Relaxed structures: BaSrSiO4

One point defect at a time was put into BaSrSiO4: O vacancy (site 1 of 3); Sr vacancy; Ba vacancy. The perfect cell has 28 atoms. Its lattice was held, and the atoms relaxed.

BaSrSiO4 (P21/m), relaxed in r2SCAN:
{"group": "P2_1/m", "cell": {"a": 5.589, "b": 5.798, "c": 7.3, "beta": 109.54}, "sites": [["Ba", "2e", 0.1864, 0.75, 0.4211], ["O", "2e", 0.0772, 0.25, 0.3233], ["O", "2e", 0.1197, 0.25, 0.9643], ["O", "4f", 0.4606, 0.025, 0.2514], ["Si", "2e", 0.2726, 0.25, 0.1988], ["Sr", "2e", 0.3059, 0.75, 0.9741]]}

BaSrSiO4 (P21/m), relaxed in PBEsol:
{"group": "P2_1/m", "cell": {"a": 5.602, "b": 5.761, "c": 7.207, "beta": 109.32}, "sites": [["Ba", "2e", 0.1926, 0.75, 0.423], ["O", "2e", 0.0755, 0.25, 0.3268], ["O", "2e", 0.112, 0.25, 0.9596], ["O", "4f", 0.4582, 0.0234, 0.2497], ["Si", "2e", 0.2684, 0.25, 0.197], ["Sr", "2e", 0.304, 0.75, 0.9709]]}

BaSrSiO4 (P21/m), relaxed in r2SCAN+D4:
{"group": "P2_1/m", "cell": {"a": 5.539, "b": 5.772, "c": 7.311, "beta": 109.79}, "sites": [["Ba", "2e", 0.1814, 0.75, 0.4196], ["O", "2e", 0.0771, 0.25, 0.3227], ["O", "2e", 0.124, 0.25, 0.9658], ["O", "4f", 0.4652, 0.0238, 0.2542], ["Si", "2e", 0.2762, 0.25, 0.201], ["Sr", "2e", 0.3073, 0.75, 0.976]]}

A neutral O vacancy (site 1 of 3) in BaSrSiO4 (P21/m), 28-atom cell, relaxed in r2SCAN:
27
Lattice="3.2395 0 6.8368 -5.5889 5.798 0.0744 -5.5889 -5.798 0.0744" pbc="T T T"
Sr -1.788 -1.411 0.189
O -6.38 -4.349 0.302
Sr -7.377 -1.488 0.263
Si -4.546 -1.442 1.416
Si -4.546 4.341 1.416
O -3.618 -2.744 1.768
O -9.207 -0.155 1.842
O -3.62 -0.133 1.757
O -3.62 3.032 1.757
O -5.928 -1.439 2.293
O -5.928 4.338 2.293
Ba -5.551 -4.349 2.959
Ba -5.407 1.45 3.096
Ba -2.403 -1.432 4.012
Ba -2.403 4.331 4.012
O -2.012 -4.349 4.67
O -2.036 1.45 4.665
O 1.255 0.147 5.091
O -4.334 -3.046 5.165
O -4.329 0.153 5.254
O -4.329 2.746 5.254
Si -3.407 -4.349 5.52
Si -3.36 1.45 5.702
O -1.608 -1.451 6.644
O -1.608 4.35 6.644
Sr -0.544 1.45 6.671
Sr -6.191 1.45 6.782

A neutral O vacancy (site 1 of 3) in BaSrSiO4 (P21/m), 28-atom cell, relaxed in PBEsol:
27
Lattice="3.2771 0 6.7726 -5.6016 5.7606 0.049 -5.6016 -5.7606 0.049" pbc="T T T"
Sr -7.39 -1.476 0.249
Sr -1.788 -1.404 0.2
O -6.357 -4.32 0.305
Si -4.571 -1.429 1.37
Si -4.571 4.309 1.37
O -3.63 -2.733 1.723
O -3.63 -0.119 1.709
O -3.63 2.999 1.709
O -9.232 -0.148 1.772
O -0.35 -1.457 2.216
O -5.951 -1.423 2.265
Ba -5.518 -4.32 2.916
Ba -5.386 1.44 3.04
Ba -2.419 -1.42 3.946
Ba -2.419 4.3 3.946
O -7.575 1.44 4.634
O -1.997 1.44 4.586
O -4.309 -3.017 5.102
O 1.292 0.137 5.053
O -4.304 0.143 5.182
O -4.304 2.737 5.182
Si -3.366 -4.32 5.456
Si -3.323 1.44 5.636
O -1.615 -1.437 6.53
O -1.615 4.317 6.53
Sr -0.513 1.44 6.571
Sr -6.172 1.44 6.661

A neutral O vacancy (site 1 of 3) in BaSrSiO4 (P21/m), 28-atom cell, relaxed in r2SCAN+D4:
27
Lattice="3.1831 0 6.8248 -5.5384 5.7719 0.0964 -5.5384 -5.7719 0.0964" pbc="T T T"
Sr -1.776 -1.404 0.183
O -6.344 -4.329 0.314
Sr -7.315 -1.482 0.28
Si -4.496 -1.436 1.448
Si -4.496 4.322 1.448
O -3.575 -2.74 1.8
O -3.573 -0.126 1.789
O -3.573 3.012 1.789
O -9.114 -0.146 1.896
O -5.882 -1.43 2.313
O -5.882 4.316 2.313
Ba -5.539 -4.329 2.97
Ba -5.394 1.443 3.102
Ba -2.375 -1.425 4.031
Ba -2.375 4.311 4.031
O -2.015 -4.329 4.678
O -2.039 1.443 4.678
O 1.203 0.139 5.067
O -4.336 -3.025 5.163
O -4.329 0.146 5.261
O -4.329 2.74 5.261
Si -3.414 -4.329 5.516
Si -3.364 1.443 5.708
O -1.601 -1.444 6.66
Sr -0.561 1.443 6.686
O -1.601 4.33 6.66
Sr -6.162 1.443 6.817

A neutral Sr vacancy in BaSrSiO4 (P21/m), 28-atom cell, spin-polarized, relaxed in r2SCAN:
27
Lattice="3.2395 0 6.8368 -5.5889 5.798 0.0744 -5.5889 -5.798 0.0744" pbc="T T T"
O -6.379 -4.349 0.161
Sr -7.562 -1.923 0.234
Sr -1.974 -0.976 0.159
O -6.313 1.45 0.431
Si -4.616 -1.493 1.473
Si -4.616 4.392 1.473
O -3.721 -2.813 1.822
O -3.676 -0.244 1.915
O -9.31 -0.086 1.896
O -3.676 3.143 1.915
O -6.057 -1.484 2.225
O -0.468 -1.415 2.15
Ba -5.375 1.45 2.919
Ba -0.007 1.45 2.979
Ba -2.307 -1.412 4.049
Ba -2.307 4.311 4.049
O -2.088 1.45 4.603
O -7.429 1.45 4.715
O 1.433 0.127 4.841
O -4.156 -3.026 4.915
Si -3.315 -4.349 5.361
O -4.246 0.115 5.475
O -4.246 2.784 5.475
Si -3.312 1.45 5.628
O -1.56 -1.579 6.683
O -1.56 4.478 6.683
Sr -6.122 1.45 6.809

A neutral Sr vacancy in BaSrSiO4 (P21/m), 28-atom cell, spin-polarized, relaxed in PBEsol:
27
Lattice="3.2771 0 6.7726 -5.6016 5.7606 0.049 -5.6016 -5.7606 0.049" pbc="T T T"
O -6.354 -4.32 0.189
Sr -7.545 -1.848 0.217
Sr -1.943 -1.032 0.168
O -6.427 1.44 0.429
Si -4.632 -1.51 1.42
Si -4.632 4.39 1.42
O -3.694 -2.8 1.798
O -3.688 -0.239 1.832
O -9.295 -0.08 1.847
O -3.688 3.119 1.832
O -6.063 -1.508 2.21
O -0.462 -1.372 2.161
Ba -5.401 1.44 2.803
Ba -5.541 -4.32 3.037
Ba -2.324 -1.384 3.982
Ba -2.324 4.264 3.982
O -7.399 1.44 4.627
O -2.042 1.44 4.557
O 1.48 0.118 4.828
O -4.122 -2.999 4.877
Si -3.267 -4.32 5.322
O -4.247 0.106 5.32
O -4.247 2.774 5.32
Si -3.301 1.44 5.57
O -1.589 -1.613 6.571
O -1.589 4.494 6.571
Sr -6.077 1.44 6.691

A neutral Sr vacancy in BaSrSiO4 (P21/m), 28-atom cell, spin-polarized, relaxed in r2SCAN+D4:
27
Lattice="3.1831 0 6.8248 -5.5384 5.7719 0.0964 -5.5384 -5.7719 0.0964" pbc="T T T"
O -6.339 -4.329 0.175
Sr -1.965 -0.969 0.155
Sr -7.503 -1.917 0.251
O -6.291 1.443 0.46
Si -4.568 -1.479 1.501
Si -4.568 4.365 1.501
O -3.682 -2.804 1.854
O -3.629 -0.231 1.944
O -3.629 3.117 1.944
O -9.221 -0.082 1.95
O -0.473 -1.421 2.146
O -6.011 -1.465 2.242
Ba -5.353 1.443 2.939
Ba -0.052 1.443 2.949
Ba -2.278 -1.409 4.071
Ba -2.278 4.295 4.071
O -2.066 1.443 4.638
O -7.386 1.443 4.748
O 1.378 0.119 4.817
O -4.161 -3.005 4.914
Si -3.326 -4.329 5.361
O -4.237 0.109 5.475
O -4.237 2.777 5.475
Si -3.306 1.443 5.642
O -1.551 -1.573 6.699
O -1.551 4.459 6.699
Sr -6.089 1.443 6.844

A neutral Ba vacancy in BaSrSiO4 (P21/m), 28-atom cell, spin-polarized, relaxed in r2SCAN:
27
Lattice="3.2395 0 6.8368 -5.5889 5.798 0.0744 -5.5889 -5.798 0.0744" pbc="T T T"
O -6.517 -4.349 0.146
Sr -1.752 -1.485 0.206
Sr -7.341 -1.414 0.28
O -6.389 1.45 0.387
Si -4.521 -1.424 1.457
Si -4.521 4.323 1.457
O -3.54 -0.124 1.68
O -3.54 3.023 1.68
O -3.487 -2.629 1.858
O -9.076 -0.27 1.932
O -5.888 -1.258 2.301
O -5.888 4.157 2.301
Ba -5.594 1.45 2.994
Ba -2.21 -1.228 4.006
Ba -2.21 4.127 4.006
O -7.589 1.45 4.699
O -2.152 1.45 4.748
O 1.266 0.091 5.117
O -4.323 -2.99 5.192
Si -3.449 -4.349 5.318
O -4.442 0.148 5.285
O -4.442 2.751 5.285
Si -3.518 1.45 5.631
Sr -0.556 1.45 6.582
O -1.611 -1.581 6.696
O -1.611 4.48 6.696
Sr -6.318 1.45 6.95

A neutral Ba vacancy in BaSrSiO4 (P21/m), 28-atom cell, spin-polarized, relaxed in PBEsol:
27
Lattice="3.2771 0 6.7726 -5.6016 5.7606 0.049 -5.6016 -5.7606 0.049" pbc="T T T"
O -6.511 -4.32 0.13
Sr -9.597 1.44 0.098
Sr -1.758 -1.425 0.234
Sr -7.359 -1.455 0.283
O -6.334 1.44 0.394
Si -4.532 -1.389 1.415
Si -4.532 4.269 1.415
O -3.567 -0.074 1.64
O -3.567 2.954 1.64
O -3.508 -2.618 1.77
O -9.11 -0.262 1.819
O -5.91 -1.233 2.274
O -5.91 4.114 2.274
Ba -5.519 1.44 2.95
Ba -2.263 -1.239 3.926
Ba -2.263 4.119 3.926
O -7.545 1.44 4.587
O -2.135 1.44 4.653
O 1.32 0.077 5.04
O -4.282 -2.958 5.089
Si -3.395 -4.32 5.245
O -4.415 0.134 5.262
O -4.415 2.746 5.262
Si -3.478 1.44 5.581
Sr -0.52 1.44 6.471
O -1.618 -1.528 6.581
O -1.618 4.409 6.581

A neutral Ba vacancy in BaSrSiO4 (P21/m), 28-atom cell, spin-polarized, relaxed in r2SCAN+D4:
27
Lattice="3.1831 0 6.8248 -5.5384 5.7719 0.0964 -5.5384 -5.7719 0.0964" pbc="T T T"
O -6.493 -4.329 0.149
Sr -1.737 -1.48 0.197
Sr -7.275 -1.406 0.293
O -6.348 1.443 0.402
Si -4.469 -1.438 1.495
Si -4.469 4.324 1.495
O -3.494 -0.136 1.716
O -3.494 3.022 1.716
O -3.435 -2.642 1.899
O -8.974 -0.244 1.995
O -5.841 -1.269 2.322
O -5.841 4.155 2.322
Ba -5.587 1.443 3.003
Ba -2.16 -1.21 4.028
Ba -2.16 4.096 4.028
O -7.559 1.443 4.723
O -2.143 1.443 4.766
O 1.192 0.083 5.089
O -4.346 -2.969 5.185
Si -3.474 -4.329 5.307
O -4.438 0.142 5.278
O -4.438 2.744 5.278
Si -3.52 1.443 5.63
Sr -0.578 1.443 6.624
O -1.6 -1.597 6.717
O -1.6 4.483 6.717
Sr -6.298 1.443 6.964
